Relaxed structures from a DFT study of gaseous ZnMeF; name: fluoro(methyl)zinc

They can include metastable forms and fragments. An ion may have rearranged or come apart. Learned potentials proposed many of the starting structures.

The neutral form of ZnMeF (1 C, 1 F, 3 H and 1 Zn atoms, singlet), relaxed in ωB97X-D3(BJ):
6
pbc="F F F"
Zn 0.307 -0.584 0.974
C -0.192 0.367 -0.613
H -1.249 0.642 -0.579
H -0.026 -0.25 -1.498
H 0.397 1.281 -0.715
F 0.764 -1.456 2.431

The cation of ZnMeF (1 C, 1 F, 3 H and 1 Zn atoms, charge +1, doublet), relaxed in ωB97X-D3(BJ):
6
pbc="F F F"
Zn 0.204 -0.813 0.891
C -0.162 0.632 -0.685
H -1.198 0.859 -0.424
H 0.032 -0.056 -1.511
H 0.616 1.344 -0.403
F 0.508 -1.966 2.132

The anion of ZnMeF (1 C, 1 F, 3 H and 1 Zn atoms, charge -1, doublet), relaxed in ωB97X-D3(BJ):
6
pbc="F F F"
Zn -0.305 -1.047 0.892
C -0.148 0.302 -0.624
H -0.356 1.31 -0.244
H -0.841 0.086 -1.442
H 0.876 0.295 -1.02
F 0.773 -0.946 2.439
